Relaxed structures from a DFT study of Cl on an inner site of N in free-standing monolayer MoSi2N4

They can include metastable forms and reference structures, such as a clean host or a free molecule. Learned potentials proposed many of the starting structures, and made any amorphous part.

A slab (ClMo36N143Si72, net moment 2 μB), relaxed in HSE06:
252
Lattice="17.2989 0 0 -8.6494 14.9813 0 0 0 23" pbc="T T F"
N 1.443 0.832 7.677
N 4.33 0.83 7.672
N 7.209 0.832 7.68
N 10.09 0.832 7.68
N 12.97 0.83 7.673
N 15.856 0.831 7.675
N 0 3.331 7.677
N 2.885 3.331 7.676
N 5.767 3.33 7.683
N 8.65 3.33 7.682
N 11.532 3.33 7.683
N 14.413 3.331 7.675
N -1.442 5.832 7.673
N 1.442 5.832 7.672
N 4.325 5.826 7.683
N 7.208 5.826 7.683
N 10.091 5.826 7.683
N 12.974 5.826 7.684
N -2.884 8.324 7.681
N 0 8.325 7.68
N 2.884 8.324 7.68
N 5.767 8.323 7.682
N 8.649 8.323 7.683
N 11.532 8.323 7.683
N -4.324 10.819 7.681
N -1.441 10.82 7.679
N 1.442 10.82 7.678
N 4.324 10.819 7.68
N 7.208 10.819 7.683
N 10.091 10.819 7.684
N -5.762 13.313 7.673
N -2.881 13.316 7.679
N 0 13.317 7.679
N 2.882 13.316 7.68
N 5.762 13.314 7.673
N 8.65 13.314 7.675
Si 0 1.665 8.177
Si 2.89 1.663 8.163
Si 5.769 1.664 8.178
Si 8.649 1.665 8.179
Si 11.53 1.665 8.178
Si 14.41 1.664 8.16
Si -1.444 4.168 8.16
Si 1.444 4.168 8.163
Si 4.327 4.163 8.182
Si 7.209 4.162 8.182
Si 10.09 4.163 8.182
Si 12.971 4.163 8.183
Si -2.884 6.661 8.179
Si 0 6.662 8.175
Si 2.884 6.661 8.178
Si 5.767 6.659 8.182
Si 8.649 6.658 8.182
Si 11.531 6.659 8.182
Si -4.325 9.155 8.18
Si -1.442 9.157 8.178
Si 1.442 9.157 8.178
Si 4.325 9.155 8.179
Si 7.208 9.154 8.182
Si 10.091 9.154 8.182
Si -5.765 11.65 8.179
Si 5.765 11.65 8.177
Si 8.649 11.649 8.182
Si -2.882 11.651 8.178
Si 0 11.652 8.177
Si 2.882 11.651 8.178
Si -7.204 14.144 8.161
Si -4.321 14.147 8.175
Si -1.44 14.149 8.178
Si 1.44 14.149 8.178
Si 4.322 14.147 8.175
Si 7.204 14.144 8.16
N -0.003 1.663 9.908
N 2.911 1.66 9.899
N 5.771 1.666 9.913
N 8.649 1.665 9.913
N 11.53 1.664 9.913
N 14.394 1.667 9.898
N -1.452 4.181 9.898
N 1.452 4.188 9.899
N 4.326 4.163 9.917
N 7.21 4.162 9.916
N 10.091 4.164 9.916
N 12.97 4.161 9.918
N -2.885 6.663 9.913
N -0.002 6.659 9.911
N 2.886 6.661 9.913
N 5.768 6.66 9.916
N 8.648 6.658 9.915
N 11.532 6.657 9.915
N -4.327 9.154 9.913
N -1.441 9.156 9.912
N 1.442 9.158 9.912
N 4.324 9.155 9.913
N 7.21 9.154 9.915
N 10.09 9.155 9.915
N -5.764 11.648 9.913
N 8.646 11.649 9.918
N -2.882 11.652 9.912
N -0.001 11.652 9.911
N 2.884 11.651 9.911
N 5.765 11.65 9.912
N -7.195 14.13 9.898
N -4.325 14.147 9.91
N -1.439 14.148 9.912
N 1.441 14.15 9.911
N 4.324 14.149 9.911
N 7.198 14.129 9.898
Mo 5.769 -0.001 11.141
Mo 8.65 0 11.142
Mo 11.53 0 11.141
Mo 14.415 0 11.141
Mo 1.495 2.528 11.092
Mo 4.335 2.496 11.147
Mo 7.211 2.497 11.143
Mo 10.089 2.497 11.144
Mo 12.964 2.493 11.148
Mo 15.801 2.53 11.101
Mo -2.887 5.003 11.148
Mo -0.005 4.997 11.14
Mo 2.887 5.004 11.147
Mo 5.768 4.995 11.146
Mo 8.649 4.995 11.146
Mo 11.531 4.995 11.147
Mo -4.327 7.492 11.143
Mo -1.441 7.495 11.141
Mo 1.442 7.494 11.141
Mo 4.326 7.494 11.143
Mo 7.208 7.49 11.146
Mo 10.09 7.49 11.146
Mo -5.766 9.985 11.143
Mo -2.883 9.988 11.142
Mo 0 9.989 11.142
Mo 2.883 9.989 11.142
Mo 5.765 9.986 11.143
Mo 8.649 9.986 11.146
Mo -7.203 12.477 11.148
Mo -4.321 12.483 11.141
Mo -1.44 12.484 11.142
Mo 1.441 12.484 11.142
Mo 4.323 12.482 11.141
Mo 7.199 12.478 11.148
Mo 8.65 14.916 11.1
Mo -5.765 14.976 11.139
N 2.882 1.662 12.376
N 5.771 1.665 12.371
N 8.649 1.664 12.373
N 11.528 1.662 12.373
N 14.419 1.664 12.383
N -1.44 4.162 12.382
N 1.439 4.161 12.376
N 4.323 4.161 12.376
N 7.209 4.16 12.375
N 10.091 4.163 12.376
N 12.972 4.16 12.377
N -2.885 6.665 12.371
N -0.002 6.657 12.368
N 2.886 6.663 12.371
N 5.766 6.661 12.375
N 8.648 6.658 12.376
N 11.533 6.658 12.376
N -4.326 9.155 12.373
N -1.441 9.156 12.372
N 1.441 9.158 12.371
N 4.323 9.156 12.373
N 7.208 9.154 12.375
N 10.091 9.156 12.375
N -5.762 11.647 12.371
N -2.882 11.653 12.372
N -0.001 11.652 12.372
N 2.884 11.652 12.372
N 5.762 11.65 12.373
N 8.646 11.652 12.376
N -4.327 14.148 12.368
N -1.44 14.148 12.371
N 1.442 14.15 12.372
N 4.324 14.149 12.368
N -7.206 14.151 12.381
N 7.209 14.152 12.382
Cl -0.005 1.662 12.62
Si 2.872 1.663 14.126
Si 5.767 1.665 14.104
Si 8.649 1.664 14.107
Si 11.531 1.664 14.106
Si 14.427 1.663 14.134
Si -1.435 4.153 14.132
Si 1.434 4.152 14.127
Si 4.324 4.161 14.11
Si 7.208 4.161 14.108
Si 10.09 4.162 14.109
Si 12.973 4.162 14.11
Si -2.884 6.66 14.105
Si 0 6.659 14.103
Si 2.883 6.659 14.104
Si 5.766 6.658 14.108
Si 8.649 6.658 14.11
Si 11.532 6.659 14.109
Si -4.325 9.155 14.107
Si -1.442 9.156 14.105
Si 1.442 9.156 14.105
Si 4.324 9.155 14.107
Si 7.207 9.155 14.109
Si 10.091 9.155 14.109
Si -5.765 11.651 14.104
Si -2.883 11.652 14.105
Si 0 11.652 14.106
Si 2.883 11.652 14.106
Si 5.765 11.651 14.106
Si 8.649 11.651 14.11
Si -4.324 14.149 14.103
Si -1.441 14.149 14.105
Si 1.441 14.149 14.106
Si 4.324 14.149 14.103
Si -7.212 14.159 14.131
Si 7.212 14.159 14.133
N 4.324 0.833 14.597
N 7.207 0.832 14.604
N 10.091 0.832 14.605
N 12.973 0.832 14.6
N 2.879 3.327 14.617
N 5.765 3.328 14.606
N 8.649 3.329 14.607
N 11.533 3.328 14.607
N 14.418 3.328 14.62
N -1.442 5.827 14.599
N 1.441 5.825 14.597
N 4.323 5.825 14.606
N 7.207 5.826 14.608
N 10.091 5.826 14.609
N 12.976 5.826 14.606
N -2.883 8.323 14.605
N 0 8.322 14.602
N 2.882 8.323 14.605
N 5.765 8.323 14.607
N 8.649 8.323 14.608
N 11.533 8.323 14.607
N -4.325 10.82 14.605
N -1.442 10.82 14.604
N 1.441 10.82 14.604
N 4.324 10.82 14.605
N 7.207 10.821 14.607
N 10.091 10.821 14.606
N -5.767 13.316 14.599
N -2.884 13.317 14.602
N 0 13.317 14.604
N 2.884 13.317 14.603
N 5.766 13.316 14.599
N 8.649 13.32 14.619
N 1.462 0.82 14.734
N 15.835 0.82 14.741
N 0 3.353 14.735
Si 0.001 1.665 15.328

A slab (ClMo36N143Si72, charge +2), relaxed in rev-vdW-DF2:
252
Lattice="17.4158 0 0 -8.7079 15.0825 0 0 0 23" pbc="T T F"
N 1.454 0.837 7.875
N 4.36 0.836 7.876
N 7.258 0.838 7.886
N 10.158 0.838 7.886
N 13.056 0.836 7.876
N 15.962 0.837 7.875
N 0 3.355 7.875
N 2.906 3.354 7.876
N 5.806 3.352 7.888
N 8.708 3.353 7.888
N 11.61 3.352 7.888
N 14.51 3.354 7.876
N -1.452 5.871 7.876
N 1.452 5.871 7.876
N 4.355 5.866 7.888
N 7.257 5.866 7.888
N 10.159 5.866 7.888
N 13.061 5.866 7.888
N -2.904 8.38 7.886
N 0 8.381 7.886
N 2.904 8.38 7.886
N 5.806 8.379 7.888
N 8.708 8.379 7.888
N 11.61 8.379 7.888
N -4.354 10.892 7.886
N -1.451 10.893 7.885
N 1.451 10.893 7.885
N 4.354 10.892 7.886
N 7.257 10.892 7.888
N 10.159 10.892 7.888
N -5.8 13.403 7.876
N -2.901 13.406 7.885
N 0 13.407 7.885
N 2.901 13.406 7.885
N 5.801 13.403 7.876
N 8.708 13.403 7.876
Si 2.911 1.676 8.345
Si 14.505 1.675 8.345
Si -1.455 4.197 8.345
Si 1.455 4.197 8.345
Si -7.252 14.238 8.345
Si 7.252 14.238 8.345
Si 0 1.676 8.354
Si 5.81 1.677 8.371
Si 8.708 1.677 8.374
Si 11.606 1.677 8.371
Si 4.359 4.192 8.374
Si 7.259 4.191 8.376
Si 10.157 4.191 8.376
Si 13.057 4.192 8.374
Si -2.905 6.707 8.371
Si 0 6.708 8.367
Si 2.905 6.707 8.371
Si 5.808 6.704 8.376
Si 8.708 6.703 8.376
Si 11.608 6.704 8.376
Si -4.355 9.216 8.374
Si -1.452 9.219 8.373
Si 1.452 9.219 8.373
Si 4.355 9.216 8.374
Si 7.257 9.215 8.376
Si 10.159 9.215 8.376
Si -5.804 11.727 8.371
Si -2.902 11.729 8.373
Si 0 11.731 8.373
Si 2.901 11.729 8.372
Si 5.804 11.727 8.371
Si 8.708 11.725 8.374
Si -4.35 14.242 8.367
Si -1.45 14.244 8.373
Si 1.45 14.244 8.373
Si 4.35 14.242 8.367
N 0 1.676 10.107
N 2.925 1.681 10.102
N 5.807 1.678 10.123
N 8.708 1.678 10.124
N 11.609 1.678 10.123
N 14.491 1.681 10.102
N -1.466 4.206 10.102
N 1.466 4.206 10.102
N 4.356 4.191 10.128
N 7.257 4.191 10.126
N 10.159 4.191 10.126
N 13.059 4.191 10.128
N -2.906 6.704 10.123
N 0 6.7 10.12
N 2.906 6.704 10.123
N 5.807 6.703 10.126
N 8.708 6.703 10.126
N 11.609 6.703 10.126
N -4.356 9.216 10.124
N -1.452 9.216 10.122
N 1.452 9.216 10.122
N 4.356 9.216 10.124
N 7.258 9.216 10.126
N 10.158 9.216 10.126
N -5.806 11.728 10.123
N -2.904 11.731 10.122
N 0 11.731 10.122
N 2.904 11.731 10.122
N 5.806 11.728 10.123
N 8.708 11.728 10.128
N -7.25 14.223 10.102
N -4.357 14.246 10.12
N -1.452 14.246 10.122
N 1.452 14.246 10.122
N 4.357 14.246 10.12
N 7.25 14.223 10.102
Mo 1.509 2.547 11.315
Mo 15.907 2.547 11.315
Mo 8.708 15.016 11.315
Mo 2.901 0.001 11.362
Mo 5.806 0.001 11.366
Mo 8.708 0.001 11.368
Mo 11.61 0.001 11.366
Mo 14.515 0.001 11.362
Mo 4.365 2.513 11.374
Mo 7.259 2.515 11.37
Mo 10.157 2.515 11.37
Mo 13.051 2.513 11.374
Mo -2.907 5.037 11.374
Mo 0 5.026 11.362
Mo 2.907 5.037 11.374
Mo 5.808 5.029 11.373
Mo 8.708 5.029 11.372
Mo 11.608 5.029 11.373
Mo -4.356 7.543 11.37
Mo -1.452 7.542 11.366
Mo 1.452 7.542 11.366
Mo 4.356 7.543 11.37
Mo 7.257 7.541 11.372
Mo 10.158 7.541 11.372
Mo -5.805 10.052 11.37
Mo -2.903 10.055 11.368
Mo 0 10.055 11.367
Mo 2.903 10.055 11.368
Mo 5.805 10.052 11.37
Mo 8.708 10.052 11.373
Mo -7.251 12.56 11.374
Mo -4.354 12.568 11.366
Mo -1.452 12.569 11.367
Mo 1.452 12.569 11.367
Mo 4.354 12.568 11.366
Mo 7.251 12.56 11.374
N 2.895 1.673 12.625
N 5.809 1.675 12.615
N 8.708 1.676 12.615
N 11.607 1.675 12.615
N 14.521 1.673 12.625
N -1.445 4.184 12.625
N 1.445 4.184 12.624
N 4.354 4.19 12.619
N 7.257 4.19 12.618
N 10.159 4.19 12.618
N 13.061 4.19 12.62
N -2.903 6.707 12.615
N 0 6.697 12.608
N 2.903 6.707 12.615
N 5.806 6.704 12.618
N 8.708 6.703 12.618
N 11.61 6.704 12.618
N -4.354 9.217 12.615
N -1.451 9.216 12.612
N 1.451 9.216 12.612
N 4.354 9.217 12.615
N 7.257 9.217 12.618
N 10.159 9.217 12.618
N -5.803 11.729 12.615
N -2.904 11.732 12.612
N 0 11.731 12.612
N 2.904 11.732 12.612
N 5.803 11.729 12.615
N 8.708 11.73 12.619
N -4.359 14.248 12.608
N -1.452 14.245 12.612
N 1.452 14.245 12.612
N 4.359 14.248 12.608
N -7.258 14.253 12.625
N 7.258 14.253 12.625
Cl 0 1.676 12.819
Si 2.925 1.687 14.379
Si 5.816 1.677 14.361
Si 8.708 1.677 14.363
Si 11.6 1.677 14.361
Si 14.49 1.687 14.379
Si -1.472 4.203 14.379
Si 1.472 4.204 14.379
Si 4.367 4.197 14.366
Si 7.261 4.192 14.365
Si 10.155 4.192 14.365
Si 13.048 4.197 14.366
Si -2.909 6.712 14.361
Si 0 6.712 14.355
Si 2.909 6.712 14.361
Si 5.809 6.706 14.365
Si 8.708 6.703 14.366
Si 11.607 6.706 14.365
Si -4.355 9.217 14.362
Si -1.452 9.22 14.359
Si 1.452 9.22 14.359
Si 4.355 9.217 14.363
Si 7.256 9.213 14.365
Si 10.159 9.213 14.365
Si -5.801 11.721 14.361
Si -2.901 11.729 14.359
Si 0 11.731 14.359
Si 2.9 11.729 14.359
Si 5.801 11.721 14.361
Si 8.708 11.715 14.366
Si -7.255 14.22 14.379
Si -4.347 14.24 14.355
Si -1.449 14.244 14.359
Si 1.449 14.244 14.359
Si 4.347 14.24 14.355
Si 7.255 14.22 14.379
N 0 8.379 14.848
N -2.903 13.407 14.849
N 2.903 13.407 14.849
N 4.357 0.836 14.851
N 7.258 0.837 14.853
N 10.158 0.837 14.853
N 13.059 0.836 14.851
N 2.905 3.353 14.871
N 5.807 3.35 14.857
N 8.708 3.351 14.856
N 11.609 3.35 14.857
N 14.51 3.353 14.871
N -1.452 5.868 14.851
N 1.451 5.869 14.851
N 4.354 5.867 14.857
N 7.257 5.865 14.857
N 10.159 5.865 14.857
N 13.062 5.867 14.857
N -2.902 8.381 14.853
N 2.902 8.381 14.853
N 5.804 8.38 14.856
N 8.708 8.379 14.857
N 11.611 8.38 14.856
N -4.352 10.893 14.853
N -1.451 10.893 14.85
N 1.451 10.893 14.85
N 4.352 10.893 14.853
N 7.255 10.892 14.857
N 10.161 10.892 14.857
N -5.803 13.405 14.851
N 0 13.406 14.85
N 5.802 13.405 14.851
N 8.708 13.404 14.871
N 1.475 0.824 14.998
N 15.941 0.824 14.999
N 0 3.379 14.998
Si 0 1.676 15.125

A slab (ClMo36N143Si72, charge +1, net moment 1 μB), relaxed in rev-vdW-DF2:
252
Lattice="17.4158 0 0 -8.7079 15.0825 0 0 0 23" pbc="T T F"
N 1.453 0.837 7.627
N 4.358 0.836 7.626
N 7.257 0.838 7.634
N 10.158 0.838 7.634
N 13.058 0.836 7.626
N 15.963 0.837 7.627
N 0 3.353 7.627
N 2.905 3.353 7.626
N 5.806 3.352 7.636
N 8.708 3.352 7.635
N 11.61 3.352 7.636
N 14.511 3.353 7.626
N -1.452 5.87 7.626
N 1.452 5.87 7.626
N 4.355 5.866 7.636
N 7.257 5.866 7.635
N 10.159 5.866 7.635
N 13.061 5.866 7.636
N -2.903 8.38 7.634
N 0 8.38 7.633
N 2.903 8.38 7.633
N 5.806 8.379 7.635
N 8.708 8.379 7.635
N 11.61 8.379 7.635
N -4.354 10.892 7.633
N -1.451 10.893 7.633
N 1.451 10.893 7.633
N 4.354 10.892 7.633
N 7.257 10.892 7.636
N 10.159 10.892 7.636
N -5.802 13.404 7.626
N -2.902 13.406 7.633
N 0 13.407 7.633
N 2.901 13.406 7.633
N 5.802 13.404 7.626
N 8.708 13.404 7.626
Si 0 1.676 8.119
Si 2.909 1.676 8.108
Si 5.808 1.676 8.127
Si 8.708 1.677 8.129
Si 11.608 1.676 8.127
Si 14.507 1.676 8.108
Si -1.454 4.195 8.108
Si 1.454 4.195 8.107
Si 4.357 4.192 8.13
Si 7.258 4.191 8.13
Si 10.158 4.191 8.13
Si 13.059 4.192 8.13
Si -2.904 6.706 8.127
Si 0 6.707 8.124
Si 2.905 6.706 8.127
Si 5.807 6.704 8.13
Si 8.708 6.703 8.13
Si 11.609 6.704 8.13
Si -4.355 9.217 8.128
Si -1.452 9.218 8.127
Si 1.452 9.218 8.127
Si 4.355 9.217 8.128
Si 7.257 9.215 8.13
Si 10.159 9.215 8.13
Si -5.804 11.728 8.127
Si -2.902 11.73 8.127
Si 0 11.731 8.127
Si 2.902 11.73 8.127
Si 5.804 11.728 8.127
Si 8.708 11.727 8.13
Si -7.253 14.24 8.107
Si -4.351 14.243 8.124
Si -1.45 14.244 8.127
Si 1.45 14.244 8.127
Si 4.351 14.243 8.124
Si 7.253 14.24 8.107
N 0 1.676 9.866
N 2.92 1.679 9.859
N 5.807 1.677 9.874
N 8.708 1.677 9.875
N 11.609 1.677 9.874
N 14.496 1.679 9.859
N -1.463 4.203 9.859
N 1.463 4.203 9.859
N 4.355 4.19 9.879
N 7.257 4.191 9.877
N 10.159 4.191 9.877
N 13.061 4.19 9.879
N -2.905 6.704 9.874
N 0 6.7 9.872
N 2.905 6.704 9.874
N 5.807 6.703 9.877
N 8.708 6.703 9.877
N 11.609 6.703 9.877
N -4.355 9.217 9.875
N -1.452 9.217 9.873
N 1.452 9.217 9.873
N 4.355 9.217 9.875
N 7.258 9.216 9.877
N 10.158 9.216 9.877
N -5.806 11.729 9.874
N -2.903 11.731 9.873
N 0 11.731 9.873
N 2.903 11.731 9.873
N 5.806 11.729 9.874
N 8.708 11.729 9.878
N -7.25 14.228 9.859
N -4.356 14.246 9.872
N -1.451 14.245 9.874
N 1.451 14.245 9.874
N 4.356 14.246 9.872
N 7.251 14.228 9.859
Mo 2.9 0.001 11.117
Mo 5.806 0 11.118
Mo 8.708 0 11.119
Mo 11.61 0 11.118
Mo 14.515 0.001 11.117
Mo 1.498 2.541 11.079
Mo 4.361 2.513 11.125
Mo 7.258 2.515 11.12
Mo 10.158 2.515 11.12
Mo 13.055 2.513 11.125
Mo 15.918 2.541 11.079
Mo -2.905 5.034 11.125
Mo 0 5.025 11.117
Mo 2.905 5.034 11.125
Mo 5.806 5.028 11.123
Mo 8.708 5.028 11.123
Mo 11.609 5.028 11.124
Mo -4.356 7.542 11.12
Mo -1.452 7.541 11.118
Mo 1.452 7.541 11.118
Mo 4.356 7.542 11.12
Mo 7.257 7.541 11.123
Mo 10.159 7.541 11.123
Mo -5.805 10.053 11.12
Mo -2.903 10.055 11.119
Mo 0 10.055 11.118
Mo 2.903 10.055 11.119
Mo 5.805 10.053 11.12
Mo 8.708 10.054 11.123
Mo -7.252 12.563 11.125
Mo -4.354 12.568 11.118
Mo -1.452 12.569 11.119
Mo 1.452 12.569 11.119
Mo 4.354 12.568 11.118
Mo 7.252 12.563 11.125
Mo 8.708 15.028 11.079
N 2.898 1.675 12.375
N 5.808 1.675 12.364
N 8.708 1.676 12.366
N 11.607 1.675 12.365
N 14.518 1.675 12.375
N -1.448 4.186 12.375
N 1.448 4.186 12.374
N 4.353 4.189 12.37
N 7.257 4.19 12.368
N 10.159 4.19 12.368
N 13.063 4.189 12.371
N -2.904 6.706 12.364
N 0 6.699 12.36
N 2.904 6.706 12.364
N 5.805 6.704 12.368
N 8.708 6.703 12.369
N 11.61 6.704 12.368
N -4.354 9.217 12.365
N -1.451 9.216 12.363
N 1.451 9.216 12.363
N 4.354 9.217 12.365
N 7.257 9.217 12.368
N 10.159 9.217 12.368
N -5.803 11.728 12.364
N -2.903 11.731 12.363
N 0 11.731 12.363
N 2.903 11.731 12.364
N 5.803 11.728 12.364
N 8.708 11.732 12.37
N -7.258 14.25 12.374
N -4.358 14.247 12.36
N -1.452 14.245 12.364
N 1.452 14.245 12.364
N 4.358 14.247 12.361
N 7.258 14.249 12.374
Cl 0 1.676 12.62
Si 2.89 1.675 14.139
Si 5.807 1.676 14.111
Si 8.708 1.676 14.112
Si 11.609 1.676 14.111
Si 14.525 1.674 14.139
Si -1.444 4.18 14.139
Si 1.444 4.18 14.139
Si 4.355 4.19 14.117
Si 7.257 4.19 14.114
Si 10.159 4.19 14.114
Si 13.061 4.19 14.117
Si -2.904 6.704 14.111
Si 0 6.703 14.108
Si 2.904 6.704 14.111
Si 5.806 6.704 14.114
Si 8.708 6.703 14.115
Si 11.61 6.704 14.114
Si -4.354 9.217 14.112
Si -1.452 9.217 14.109
Si 1.452 9.217 14.109
Si 4.354 9.217 14.112
Si 7.257 9.216 14.114
Si 10.159 9.216 14.114
Si -5.805 11.73 14.111
Si -2.903 11.731 14.11
Si 0 11.731 14.109
Si 2.903 11.731 14.11
Si 5.805 11.73 14.111
Si 8.708 11.73 14.117
Si -4.354 14.245 14.108
Si -1.451 14.245 14.11
Si 1.451 14.245 14.11
Si 4.354 14.245 14.109
Si -7.262 14.256 14.139
Si 7.262 14.256 14.139
N 4.353 0.839 14.6
N 7.256 0.838 14.606
N 10.16 0.838 14.606
N 13.062 0.839 14.601
N 2.9 3.35 14.623
N 14.516 3.35 14.623
N 5.804 3.351 14.609
N 8.708 3.351 14.609
N 11.612 3.351 14.609
N -1.452 5.864 14.6
N 1.452 5.864 14.6
N 4.353 5.865 14.608
N 7.256 5.865 14.61
N 10.16 5.865 14.61
N 13.063 5.865 14.609
N -2.902 8.379 14.605
N 0 8.377 14.602
N 2.902 8.379 14.605
N 5.805 8.379 14.608
N 8.708 8.38 14.61
N 11.611 8.38 14.608
N -4.354 10.893 14.605
N -1.451 10.893 14.604
N 1.452 10.893 14.604
N 4.354 10.893 14.605
N 7.256 10.894 14.608
N 10.159 10.894 14.608
N -5.806 13.407 14.6
N -2.904 13.408 14.602
N 0 13.407 14.604
N 2.904 13.408 14.603
N 5.806 13.407 14.601
N 8.708 13.41 14.622
N 1.467 0.829 14.736
N 15.949 0.829 14.736
N 0 3.37 14.736
Si 0 1.675 15.374
